Relaxed structures from a DFT study of SiCl2I adsorbed on Si-terminated TaSi2(10-12)

They can include metastable forms and reference structures, such as a clean host or a free molecule. Learned potentials proposed many of the starting structures, and made any amorphous part.

A slab (Cl2ISi61Ta27), relaxed in rev-vdW-DF2 with the first 45 atoms held:
91
Lattice="14.3049 0 0 -4.6427 10.6756 0 0 0 25" pbc="T T F"
Si 10.787 1.638 6
Si 6.519 2.264 6.038
Si -0.298 5.197 6
Si 9.74 5.822 6.038
Si 2.923 8.755 6
Si -1.344 9.381 6.038
Si 13.721 0.529 6.488
Si 2.636 4.087 6.488
Si 5.857 7.646 6.488
Ta 8.317 0.564 6.88
Si 4.068 1.101 6.86
Ta 11.538 4.123 6.88
Si 7.289 4.66 6.86
Ta 0.454 7.681 6.88
Si 10.509 8.218 6.86
Ta 0.257 3.004 7.31
Ta 3.478 6.563 7.31
Ta 6.698 10.121 7.31
Ta 1.67 0.107 7.74
Ta 4.891 3.665 7.74
Ta 8.112 7.224 7.74
Si 9.069 3.049 7.759
Si -2.015 6.607 7.759
Si 1.205 10.166 7.759
Si 12.182 1.921 8.132
Si 1.098 5.48 8.132
Si 4.319 9.038 8.132
Si 6.761 2.045 8.581
Si 2.493 2.671 8.62
Si 9.981 5.604 8.581
Si 5.714 6.229 8.62
Si -1.103 9.162 8.581
Si 8.935 9.788 8.62
Si 9.695 0.936 9.069
Si -1.389 4.494 9.069
Si 1.831 8.053 9.069
Si 0.042 1.508 9.442
Si 3.263 5.067 9.442
Si 6.483 8.625 9.442
Ta 4.291 0.971 9.461
Ta 7.512 4.53 9.461
Ta 10.733 8.088 9.461
Ta 10.536 3.411 9.891
Ta -0.548 6.97 9.891
Ta 2.672 10.528 9.891
Ta 11.939 0.52 10.295
Si 5.044 3.441 10.311
Ta 0.868 4.069 10.307
Si 8.26 6.995 10.314
Ta 4.086 7.63 10.302
Si -2.791 10.569 10.336
Si 8.17 2.326 10.693
Si 11.398 5.887 10.699
Si 0.307 9.457 10.721
Si 12.77 3.08 11.175
Si 1.697 6.639 11.166
Si 9.114 9.556 11.185
Si 4.914 10.198 11.167
Si 2.704 2.44 11.259
Si 5.927 6.018 11.262
Si 5.638 1.362 11.708
Si 8.865 4.917 11.718
Si -2.209 8.497 11.734
Ta 0.262 1.398 12.017
Ta 3.513 4.96 12.024
Ta 6.724 8.525 12.022
Si 10.398 1.918 12.202
Si -0.675 5.452 12.191
Si 2.554 9.025 12.194
Ta 6.544 3.79 12.392
Ta 9.76 7.354 12.394
Ta 3.307 0.243 12.504
Ta 7.911 0.912 12.834
Ta 11.128 4.454 12.836
Si 12.208 0.247 12.934
Si 4.355 7.381 12.944
Ta 0.076 8.002 12.872
Si 1.117 3.764 12.962
Si 4.162 2.704 13.237
Si 7.376 6.221 13.25
Si -3.85 9.798 13.206
Si 1.659 6.111 13.542
Si -2.241 6.81 13.541
Si 12.727 2.61 13.582
Si 8.862 3.309 13.619
Si 4.912 9.772 13.571
Si 1.063 10.429 13.588
Si -0.171 8.302 15.415
I -1.894 10.407 15.515
Cl -1.098 6.912 16.691
Cl 1.368 9.011 16.659

A slab (Cl2ISi61Ta27), relaxed in rev-vdW-DF2 with the first 45 atoms held:
91
Lattice="14.3049 0 0 -4.6427 10.6756 0 0 0 25" pbc="T T F"
Si 10.787 1.638 6
Si 6.519 2.264 6.038
Si -0.298 5.197 6
Si 9.74 5.822 6.038
Si 2.923 8.755 6
Si -1.344 9.381 6.038
Si 13.721 0.529 6.488
Si 2.636 4.087 6.488
Si 5.857 7.646 6.488
Ta 8.317 0.564 6.88
Si 4.068 1.101 6.86
Ta 11.538 4.123 6.88
Si 7.289 4.66 6.86
Ta 0.454 7.681 6.88
Si 10.509 8.218 6.86
Ta 0.257 3.004 7.31
Ta 3.478 6.563 7.31
Ta 6.698 10.121 7.31
Ta 1.67 0.107 7.74
Ta 4.891 3.665 7.74
Ta 8.112 7.224 7.74
Si 9.069 3.049 7.759
Si -2.015 6.607 7.759
Si 1.205 10.166 7.759
Si 12.182 1.921 8.132
Si 1.098 5.48 8.132
Si 4.319 9.038 8.132
Si 6.761 2.045 8.581
Si 2.493 2.671 8.62
Si 9.981 5.604 8.581
Si 5.714 6.229 8.62
Si -1.103 9.162 8.581
Si 8.935 9.788 8.62
Si 9.695 0.936 9.069
Si -1.389 4.494 9.069
Si 1.831 8.053 9.069
Si 0.042 1.508 9.442
Si 3.263 5.067 9.442
Si 6.483 8.625 9.442
Ta 4.291 0.971 9.461
Ta 7.512 4.53 9.461
Ta 10.733 8.088 9.461
Ta 10.536 3.411 9.891
Ta -0.548 6.97 9.891
Ta 2.672 10.528 9.891
Ta 11.947 0.51 10.3
Si 5.048 3.447 10.325
Ta 0.862 4.075 10.296
Si 8.267 6.999 10.313
Ta 4.085 7.629 10.301
Si -2.826 10.556 10.308
Si 8.175 2.325 10.742
Si 11.396 5.887 10.688
Si 0.312 9.448 10.706
Si 2.696 2.458 11.211
Si 12.783 3.08 11.166
Si 5.924 5.999 11.227
Si 1.689 6.631 11.171
Si 4.911 10.197 11.177
Si 9.148 9.574 11.255
Si 5.662 1.381 11.71
Si 8.86 4.927 11.723
Si -2.227 8.478 11.723
Ta 0.289 1.407 12.022
Ta 3.497 4.967 12.013
Ta 6.724 8.524 12.025
Si 10.434 1.889 12.173
Si -0.68 5.466 12.202
Si 2.59 8.997 12.208
Ta 3.299 0.25 12.389
Ta 9.761 7.348 12.397
Ta 6.536 3.805 12.475
Ta 11.143 4.471 12.815
Ta 0.035 7.975 12.832
Si 12.238 0.26 12.943
Ta 7.914 0.907 12.923
Si 1.133 3.8 12.942
Si 4.371 7.338 12.957
Si 4.08 2.684 13.228
Si 7.335 6.266 13.225
Si -3.732 9.782 13.257
Si 0.936 10.294 13.449
Si 12.768 2.646 13.575
Si 8.967 3.297 13.583
Si 1.659 6.157 13.579
Si -2.221 6.856 13.616
Si 4.932 9.746 13.573
Si 6.431 3.463 15.037
Cl 6.94 1.224 15.406
Cl 4.779 3.699 16.323
I 8.288 4.313 16.58

A slab (Cl2ISi61Ta27), relaxed in rev-vdW-DF2 with the first 45 atoms held:
91
Lattice="14.3049 0 0 -4.6427 10.6756 0 0 0 25" pbc="T T F"
Si 10.787 1.638 6
Si 6.519 2.264 6.038
Si -0.298 5.197 6
Si 9.74 5.822 6.038
Si 2.923 8.755 6
Si -1.344 9.381 6.038
Si 13.721 0.529 6.488
Si 2.636 4.087 6.488
Si 5.857 7.646 6.488
Ta 8.317 0.564 6.88
Si 4.068 1.101 6.86
Ta 11.538 4.123 6.88
Si 7.289 4.66 6.86
Ta 0.454 7.681 6.88
Si 10.509 8.218 6.86
Ta 0.257 3.004 7.31
Ta 3.478 6.563 7.31
Ta 6.698 10.121 7.31
Ta 1.67 0.107 7.74
Ta 4.891 3.665 7.74
Ta 8.112 7.224 7.74
Si 9.069 3.049 7.759
Si -2.015 6.607 7.759
Si 1.205 10.166 7.759
Si 12.182 1.921 8.132
Si 1.098 5.48 8.132
Si 4.319 9.038 8.132
Si 6.761 2.045 8.581
Si 2.493 2.671 8.62
Si 9.981 5.604 8.581
Si 5.714 6.229 8.62
Si -1.103 9.162 8.581
Si 8.935 9.788 8.62
Si 9.695 0.936 9.069
Si -1.389 4.494 9.069
Si 1.831 8.053 9.069
Si 0.042 1.508 9.442
Si 3.263 5.067 9.442
Si 6.483 8.625 9.442
Ta 4.291 0.971 9.461
Ta 7.512 4.53 9.461
Ta 10.733 8.088 9.461
Ta 10.536 3.411 9.891
Ta -0.548 6.97 9.891
Ta 2.672 10.528 9.891
Ta 11.948 0.514 10.301
Si 5.048 3.452 10.314
Ta 0.865 4.077 10.291
Si 8.265 7 10.316
Ta 4.088 7.635 10.303
Si -2.821 10.559 10.309
Si 8.179 2.326 10.696
Si 11.398 5.883 10.697
Si 0.317 9.456 10.698
Si 1.711 6.662 11.142
Si 2.701 2.462 11.248
Si 12.776 3.078 11.173
Si 4.913 10.202 11.178
Si 5.922 6.023 11.264
Si 9.143 9.575 11.256
Si 5.657 1.38 11.687
Si 8.872 4.921 11.717
Si -2.2 8.485 11.716
Ta 0.284 1.4 12.023
Ta 3.498 4.968 12.034
Ta 6.729 8.529 12.028
Si 10.404 1.926 12.213
Si -0.671 5.459 12.215
Si 2.543 9.05 12.218
Ta 3.325 0.244 12.375
Ta 6.548 3.795 12.387
Ta 9.774 7.351 12.387
Ta 7.909 0.925 12.841
Ta 11.14 4.468 12.844
Si 12.212 0.257 12.944
Si 1.129 3.764 12.902
Si 4.348 7.389 12.948
Ta 0.085 8.036 12.874
Si 4.158 2.661 13.239
Si 7.37 6.226 13.245
Si -3.713 9.78 13.238
Si 12.754 2.631 13.579
Si 8.866 3.318 13.623
Si 1.632 6.08 13.568
Si -2.224 6.852 13.582
Si 4.9 9.772 13.582
Si 0.995 10.475 13.604
Si 0.479 8.063 15.427
I 1.035 5.528 16.23
Cl 2.224 8.878 16.281
Cl -0.997 8.634 16.79

A slab (Cl2ISi61Ta27), relaxed in rev-vdW-DF2 with the first 45 atoms held:
91
Lattice="14.3049 0 0 -4.6427 10.6756 0 0 0 25" pbc="T T F"
Si 10.787 1.638 6
Si 6.519 2.264 6.038
Si -0.298 5.197 6
Si 9.74 5.822 6.038
Si 2.923 8.755 6
Si -1.344 9.381 6.038
Si 13.721 0.529 6.488
Si 2.636 4.087 6.488
Si 5.857 7.646 6.488
Ta 8.317 0.564 6.88
Si 4.068 1.101 6.86
Ta 11.538 4.123 6.88
Si 7.289 4.66 6.86
Ta 0.454 7.681 6.88
Si 10.509 8.218 6.86
Ta 0.257 3.004 7.31
Ta 3.478 6.563 7.31
Ta 6.698 10.121 7.31
Ta 1.67 0.107 7.74
Ta 4.891 3.665 7.74
Ta 8.112 7.224 7.74
Si 9.069 3.049 7.759
Si -2.015 6.607 7.759
Si 1.205 10.166 7.759
Si 12.182 1.921 8.132
Si 1.098 5.48 8.132
Si 4.319 9.038 8.132
Si 6.761 2.045 8.581
Si 2.493 2.671 8.62
Si 9.981 5.604 8.581
Si 5.714 6.229 8.62
Si -1.103 9.162 8.581
Si 8.935 9.788 8.62
Si 9.695 0.936 9.069
Si -1.389 4.494 9.069
Si 1.831 8.053 9.069
Si 0.042 1.508 9.442
Si 3.263 5.067 9.442
Si 6.483 8.625 9.442
Ta 4.291 0.971 9.461
Ta 7.512 4.53 9.461
Ta 10.733 8.088 9.461
Ta 10.536 3.411 9.891
Ta -0.548 6.97 9.891
Ta 2.672 10.528 9.891
Ta 11.947 0.513 10.3
Si 5.052 3.448 10.311
Ta 0.867 4.073 10.303
Si 8.266 6.999 10.316
Ta 4.088 7.635 10.303
Si -2.815 10.561 10.311
Si 8.177 2.325 10.696
Si 11.399 5.886 10.701
Si 0.317 9.457 10.697
Si 1.701 6.642 11.147
Si 12.775 3.076 11.179
Si 9.144 9.572 11.243
Si 4.914 10.201 11.177
Si 2.699 2.463 11.261
Si 5.926 6.022 11.264
Si 5.656 1.373 11.7
Si 8.871 4.919 11.716
Si -2.204 8.49 11.708
Ta 0.288 1.405 12.022
Ta 3.511 4.964 12.027
Ta 6.73 8.527 12.027
Si 10.404 1.918 12.21
Si -0.68 5.469 12.207
Si 2.543 9.043 12.214
Ta 3.33 0.242 12.38
Ta 6.549 3.793 12.386
Ta 9.777 7.352 12.393
Ta 7.911 0.916 12.843
Ta 11.131 4.455 12.834
Si 12.223 0.249 12.942
Si 4.35 7.39 12.942
Ta 0.069 8.037 12.868
Si 1.108 3.801 12.955
Si 4.156 2.665 13.24
Si 7.379 6.221 13.247
Si -3.733 9.785 13.23
Si 1.689 6.166 13.522
Si 12.747 2.616 13.585
Si 8.863 3.312 13.621
Si -2.224 6.829 13.581
Si 4.902 9.769 13.583
Si 1.014 10.451 13.613
Si -0.143 8.124 15.465
Cl -1.501 9.51 16.285
I -1.005 5.914 16.464
Cl 1.604 8.459 16.591

A slab (Cl2ISi61Ta27), relaxed in rev-vdW-DF2 with the first 45 atoms held:
91
Lattice="14.3049 0 0 -4.6427 10.6756 0 0 0 25" pbc="T T F"
Si 10.787 1.638 6
Si 6.519 2.264 6.038
Si -0.298 5.197 6
Si 9.74 5.822 6.038
Si 2.923 8.755 6
Si -1.344 9.381 6.038
Si 13.721 0.529 6.488
Si 2.636 4.087 6.488
Si 5.857 7.646 6.488
Ta 8.317 0.564 6.88
Si 4.068 1.101 6.86
Ta 11.538 4.123 6.88
Si 7.289 4.66 6.86
Ta 0.454 7.681 6.88
Si 10.509 8.218 6.86
Ta 0.257 3.004 7.31
Ta 3.478 6.563 7.31
Ta 6.698 10.121 7.31
Ta 1.67 0.107 7.74
Ta 4.891 3.665 7.74
Ta 8.112 7.224 7.74
Si 9.069 3.049 7.759
Si -2.015 6.607 7.759
Si 1.205 10.166 7.759
Si 12.182 1.921 8.132
Si 1.098 5.48 8.132
Si 4.319 9.038 8.132
Si 6.761 2.045 8.581
Si 2.493 2.671 8.62
Si 9.981 5.604 8.581
Si 5.714 6.229 8.62
Si -1.103 9.162 8.581
Si 8.935 9.788 8.62
Si 9.695 0.936 9.069
Si -1.389 4.494 9.069
Si 1.831 8.053 9.069
Si 0.042 1.508 9.442
Si 3.263 5.067 9.442
Si 6.483 8.625 9.442
Ta 4.291 0.971 9.461
Ta 7.512 4.53 9.461
Ta 10.733 8.088 9.461
Ta 10.536 3.411 9.891
Ta -0.548 6.97 9.891
Ta 2.672 10.528 9.891
Ta 11.95 0.513 10.3
Si 5.072 3.45 10.335
Ta 0.857 4.077 10.294
Si 8.265 7 10.311
Ta 4.09 7.625 10.306
Si -2.824 10.552 10.313
Si 8.17 2.341 10.715
Si 11.392 5.886 10.691
Si 0.317 9.449 10.703
Si 2.678 2.438 11.182
Si 12.78 3.078 11.164
Si 1.689 6.636 11.178
Si 4.92 10.189 11.158
Si 5.927 5.998 11.267
Si 9.146 9.575 11.262
Si 5.646 1.386 11.737
Si 8.857 4.926 11.71
Si -2.22 8.473 11.714
Ta 0.284 1.405 12.023
Ta 3.488 4.956 12.02
Ta 6.733 8.517 12.026
Si 10.419 1.907 12.191
Si -0.685 5.474 12.203
Si 2.545 9.016 12.205
Ta 3.32 0.233 12.39
Ta 9.762 7.347 12.389
Ta 6.532 3.796 12.494
Ta 11.137 4.47 12.829
Ta 0.04 8.005 12.826
Si 12.218 0.266 12.94
Ta 7.936 0.901 12.861
Si 1.134 3.801 12.932
Si 4.332 7.344 12.958
Si 3.971 2.675 13.207
Si -3.706 9.776 13.248
Si 7.379 6.25 13.251
Si 4.902 9.709 13.544
Si 12.783 2.66 13.568
Si 8.941 3.316 13.583
Si 1.638 6.161 13.587
Si -2.223 6.871 13.618
Si 0.969 10.36 13.575
Si 7.408 1.461 15.307
Cl 6.067 3.225 15.301
I 1.323 10.466 16.644
Cl 8.794 2.014 16.778
